Relaxed structures from a DFT study of the aqueous cleavage of the Ge-Si bond of GeH2(OH)-SiH3 (a cluster model of SiGe) by water; 3 further explicit waters

They can include metastable forms and fragments. Learned potentials proposed many of the starting structures.

The reactants' complex (1 Ge, 14 H, 5 O and 1 Si atoms, singlet), relaxed in B3LYP-D4 in a continuum of water:
21
pbc="F F F"
O 1.463 -1.111 -0.776
Ge 2.269 -0.468 0.74
Si 0.812 1.104 1.813
O -2.641 -0.471 0.314
O -1.772 1.619 -1.212
O 0.577 0.874 -2.374
O -0.834 -2.458 -0.187
H 0.449 0.509 -3.263
H 3.561 0.167 0.197
H 2.601 -1.689 1.625
H 1.483 1.652 3.02
H -0.448 0.435 2.223
H 0.494 2.22 0.887
H -2.545 -0.199 1.24
H 0.921 0.117 -1.827
H -1.555 2.387 -0.663
H -1.504 -1.759 0.031
H -0.738 -2.979 0.624
H -0.915 1.365 -1.644
H 0.643 -1.623 -0.554
H -2.324 0.309 -0.211

The products' complex (1 Ge, 14 H, 5 O and 1 Si atoms, singlet), relaxed in B3LYP-D4 in a continuum of water:
21
pbc="F F F"
O 1.456 -1.35 -0.73
Ge -0.047 -1.604 -1.732
Si 1.187 2.564 -0.445
O -0.888 -0.03 -1.909
O 1.146 -0.948 1.941
O -1.562 -1.303 2.098
O -2.359 0.604 0.308
H 2.094 -0.756 -1.158
H -0.862 -2.588 -0.891
H 0.368 -2.011 -3.146
H 0.063 3.076 -1.266
H 1.988 3.711 0.054
H 0.658 1.801 0.71
H -1.404 0.218 -1.099
H 2.054 1.688 -1.269
H 1.3 -1.055 0.968
H 1.296 -0.006 2.111
H -1.746 -2.177 1.721
H -0.574 -1.217 2.071
H -2.092 -0.07 0.984
H -2.074 1.454 0.678

An intermediate (1 Ge, 14 H, 5 O and 1 Si atoms, singlet), relaxed in B3LYP-D4 in a continuum of water:
21
pbc="F F F"
O -0.229 1.697 0.499
Ge 1.034 0.766 1.549
Si -0.876 -2.8 0.54
O 0.565 2.211 -1.845
O 1.553 -0.626 0.562
O 2.176 0.069 -2.016
O -2.5 0.525 0.33
H 1.844 -0.619 -2.613
H 0.211 0.367 2.767
H 2.195 1.743 1.655
H -1.219 -3.695 1.724
H -1.095 -3.831 -0.561
H -2.262 -2.149 0.426
H 0.089 1.951 -0.463
H -1.149 1.24 0.435
H 1.194 1.456 -2.013
H 1.978 -0.263 -1.103
H -3.082 0.743 1.076
H 1.1 3.019 -1.893
H -2.364 -0.445 0.389
H 0.835 -1.36 0.553

An intermediate (1 Ge, 14 H, 5 O and 1 Si atoms, singlet), relaxed in B3LYP-D4 in a continuum of water:
21
pbc="F F F"
O -0.669 -2.54 0.233
Ge -1.11 -1.569 1.712
Si -2.01 1.984 -0.575
O 1.583 1.944 -1.468
O -0.388 0.081 1.508
O 1.904 0.202 0.42
O 1.871 -2.133 -0.63
H -1.282 -2.386 -0.505
H -0.347 -2.233 2.851
H -2.632 -1.448 1.787
H -2.728 3.294 -0.271
H -3.033 1.417 -1.552
H -1.069 2.558 -1.645
H 0.628 2.164 -1.493
H 2.03 2.788 -1.295
H 0.988 0.174 0.909
H -0.961 0.686 0.903
H 1.812 0.897 -0.322
H 1.987 -0.722 -0.023
H 2.468 -2.774 -0.211
H 0.957 -2.384 -0.334
